Relaxed point defects in Sr6CaSnB6O18 (R-3)

Each is one defect in a periodic cell, named by the atoms that it adds and removes. Nearby atoms may have rearranged, and its site needn't be the most stable one. Unless it was free, the lattice is the bulk crystal's, which may come from another functional.

One interstitial Cl atom (B24Ca4ClO72Sn4Sr24, atomic moments summing to 0.9 μB), loosely relaxed in r2SCAN:
129
Lattice="-6.1546 -10.66 0 6.1546 -10.66 0 0 -7.1067 12.2707" pbc="T T T"
Sr -3.078 -13.156 0.235
Sr 0.585 -17.45 0.25
Sr 2.497 -12.068 0.254
O -1.215 -15.526 0.527
O -0.577 -12.541 0.538
O 1.762 -14.601 0.56
B 0.46 -9.137 0.839
B -2.051 -6.465 0.813
B 1.547 -5.646 0.851
O -3.215 -6.988 1.298
O 1.696 -4.373 1.327
O -4.977 -12.061 1.43
O 1.453 -9.923 1.355
O 0.619 -19.608 1.511
Sn -0.006 -14.235 1.547
O 4.336 -10.937 1.49
O -0.665 -8.8 1.541
O -1.233 -5.65 1.544
O -2.963 -10.772 1.63
O 1.826 -6.76 1.585
O -1.509 -18.516 1.735
O 4.445 -13.334 1.687
B -4.122 -11.27 2.142
B -0.501 -19.288 2.234
B 4.619 -12.078 2.194
O 1.174 -12.903 2.529
O 0.449 -15.939 2.586
O -1.71 -13.792 2.609
Sr -0.665 -11.003 2.673
Sr 3.036 -15.298 2.827
Sr -2.428 -16.366 2.851
Ca -0.051 -7.039 3.014
Sr -3.706 -8.486 3.286
Sr 0.633 -3.174 3.266
Sr 3.006 -9.589 3.368
O 5.01 -11.984 3.541
O -4.351 -11.059 3.517
O -0.571 -19.659 3.596
B 0.456 -16.338 3.95
B 1.501 -12.799 3.886
B -1.987 -13.519 3.956
O 1.544 -17.035 4.369
O 1.723 -11.541 4.362
Sn 0.09 -21.358 4.542
O -3.147 -14.009 4.47
O 1.014 -8.467 4.464
O -1.848 -7.336 4.502
O 0.555 -5.277 4.493
O 1.713 -13.923 4.633
O -3.061 -17.943 4.661
O -0.643 -16.087 4.723
O 4.56 -14.913 4.742
O -1.145 -12.693 4.679
O -1.787 -9.727 4.682
B -1.587 -8.466 5.213
B 1.863 -7.645 5.164
B -0.556 -4.984 5.243
O 0.665 -23.082 5.582
O 1.301 -20.055 5.615
O -1.402 -21.157 5.795
Sr 3.612 -12.838 5.808
Sr -3.108 -11.635 5.856
Sr -0.831 -18.354 5.958
Sr 0.133 -10.603 6.024
Ca -0.047 -14.317 6.148
Sr 3.029 -16.715 6.368
Sr -3.823 -15.501 6.367
O 1.551 -7.124 6.422
O -1.256 -8.397 6.582
O -0.616 -5.32 6.611
Cl 2.459 -9.556 6.752
B 0.553 -23.239 6.956
B 1.59 -19.879 6.991
B -1.373 -21.27 7.241
O 1.684 -18.607 7.474
O 1.204 -15.599 7.623
O -1.868 -14.607 7.61
O -4.759 -13.428 7.592
O 0.617 -12.509 7.566
Sn -0.045 -7.051 7.613
O -0.469 -22.621 7.657
O 1.932 -20.98 7.741
O 3.547 -11.215 7.713
O -1.526 -11.454 7.835
O -0.952 -20.103 7.904
O -1.671 -16.996 7.908
O 3.215 -14.304 7.872
B -0.471 -12.184 8.321
B -1.567 -15.713 8.36
B 2.044 -14.805 8.354
O 4.38 -17.336 8.669
O -5.027 -16.386 8.678
O 0.454 -8.675 8.729
Sr -0.649 -25.16 8.943
Sr 3.781 -19.875 8.96
Sr -2.962 -18.869 9.084
Ca 0.231 -21.25 9.416
Sr 0.663 -17.394 9.428
Sr -3.061 -13.177 9.445
Sr 2.37 -12.085 9.552
O -1.205 -15.533 9.714
O 1.745 -14.587 9.719
O -0.503 -12.512 9.691
B 4.135 -17.103 10.036
B -4.643 -16.306 10.024
B 0.467 -9.077 10.065
O -4.47 -15.052 10.547
O 1.522 -9.842 10.505
O 2.99 -17.627 10.564
O -1.791 -21.607 10.71
O -4.351 -17.438 10.743
Sn -0.004 -14.217 10.729
O 1.251 -22.808 10.776
O 0.682 -19.488 10.785
O 4.978 -16.293 10.754
O -0.636 -8.825 10.845
O -1.705 -24.002 10.934
O 3.189 -21.414 10.946
O -1.465 -18.437 10.987
B -1.548 -22.738 11.429
B 2.069 -21.974 11.488
B -0.457 -19.203 11.484
O -1.749 -13.81 11.727
O 0.57 -15.883 11.756
O 1.168 -12.882 11.771
Sr -2.498 -16.308 11.99
Sr 3.085 -15.279 12.047
Sr -0.63 -10.99 12.032
Ca 6.14 -17.734 12.249

One interstitial Cl atom (B24Ca4ClO72Sn4Sr24, charge +2, atomic moments summing to 0.9 μB), loosely relaxed in r2SCAN:
129
Lattice="-6.1546 -10.66 0 6.1546 -10.66 0 0 -7.1067 12.2707" pbc="T T T"
Ca 0.014 -21.284 0.01
Sr 2.434 -12.063 0.232
Sr 0.613 -17.413 0.265
Sr -3.035 -13.052 0.319
O -1.165 -15.55 0.527
O 1.735 -14.611 0.507
O -0.517 -12.507 0.5
B 0.476 -9.167 0.823
B -2.034 -6.509 0.825
B 1.511 -5.698 0.921
O 1.503 -9.914 1.321
O -3.197 -7.01 1.341
O 1.753 -4.417 1.325
O 4.328 -10.959 1.424
O 0.634 -19.585 1.52
Sn 0 -14.215 1.531
O -4.97 -12.056 1.515
O -0.64 -8.847 1.543
O -1.191 -5.713 1.546
O 1.82 -6.81 1.643
O -1.508 -18.516 1.742
O 4.4 -13.352 1.73
O -2.962 -10.76 1.721
B 4.636 -12.073 2.143
B -0.483 -19.265 2.24
B -4.127 -11.259 2.236
O -1.738 -13.814 2.549
O 1.166 -12.88 2.538
O 0.519 -15.919 2.561
Sr 3.029 -15.368 2.738
Sr -2.439 -16.363 2.829
Sr -0.618 -11.014 2.801
Ca -0.022 -7.146 3.051
Sr 3.061 -9.577 3.263
Sr -3.694 -8.519 3.298
Sr 0.727 -3.25 3.26
O 5.107 -11.932 3.463
O -0.563 -19.628 3.606
O -4.363 -11.025 3.605
B 0.469 -16.277 3.918
B -2.002 -13.589 3.913
B 1.543 -12.79 3.884
O 1.489 -17.045 4.406
O -3.168 -14.093 4.416
O 1.771 -11.541 4.388
O 1.197 -8.531 4.519
O -1.822 -7.482 4.541
O 0.753 -5.455 4.531
Sn 0.051 -21.301 4.592
O 4.728 -15.16 4.592
O 1.826 -13.938 4.586
O -1.158 -12.797 4.643
O -0.638 -15.953 4.658
O -2.941 -17.913 4.821
O -1.612 -9.862 4.828
B -0.399 -5.17 5.202
Sr 3.97 -13.02 5.279
B -1.532 -8.583 5.294
B 2.026 -7.744 5.277
O 0.481 -23.071 5.588
O 1.203 -19.999 5.633
O -1.718 -21.101 5.672
Sr -0.603 -18.099 5.891
Sr -3.05 -11.722 5.873
Ca 0.001 -14.229 6.08
Sr 3.079 -16.793 6.342
Sr -3.634 -15.678 6.35
Sr 0.629 -10.265 6.285
O 1.723 -7.558 6.647
O -0.53 -5.442 6.575
O -1.219 -8.423 6.663
B 0.566 -23.412 6.939
B -1.964 -20.717 6.971
B 1.531 -19.892 7.001
O -4.53 -13.477 7.38
O 1.684 -18.626 7.493
O 0.409 -12.403 7.504
O 1.191 -15.644 7.633
O -1.788 -14.513 7.606
O 2.963 -10.495 7.574
O 1.781 -21.019 7.725
O -1.199 -19.886 7.696
Cl 3.056 -12.418 7.669
Sn -0.007 -7.104 7.668
O -0.441 -23.124 7.812
O -1.692 -16.907 7.835
O 3.172 -14.354 7.75
O -1.644 -11.4 7.962
B -1.538 -15.641 8.328
B 1.955 -14.809 8.356
B -0.581 -12.12 8.398
O 4.419 -17.31 8.684
O -4.947 -16.449 8.672
O 0.522 -8.769 8.755
Sr -0.639 -25.259 9.044
Sr 3.619 -19.848 8.985
Sr -3.087 -18.738 8.991
Ca -0.009 -21.309 9.245
Sr 0.598 -17.434 9.439
Sr -3.121 -13.161 9.46
O -1.213 -15.535 9.697
O 1.709 -14.434 9.659
O -0.478 -12.463 9.743
B -4.634 -16.291 10.04
B 4.12 -17.126 10.055
Sr 2.196 -11.866 10.078
B 0.393 -9.047 10.127
O 2.935 -17.621 10.514
O -4.552 -15.013 10.509
O 1.148 -22.739 10.687
O 0.632 -19.583 10.669
Sn -0.056 -14.24 10.742
O 1.422 -9.718 10.733
O -1.821 -21.592 10.754
O -4.342 -17.393 10.792
O 4.95 -16.341 10.813
O -0.758 -8.763 10.8
O -1.782 -23.99 10.947
O 3.16 -21.447 10.908
O -1.496 -18.492 10.926
B 1.994 -21.947 11.415
B -0.473 -19.259 11.412
B -1.542 -22.743 11.453
O 0.554 -15.914 11.727
O -1.798 -13.85 11.726
O 1.035 -12.95 11.875
Sr -2.467 -16.357 12.036
Sr 3.082 -15.3 12.073
Sr -0.736 -10.967 12.07
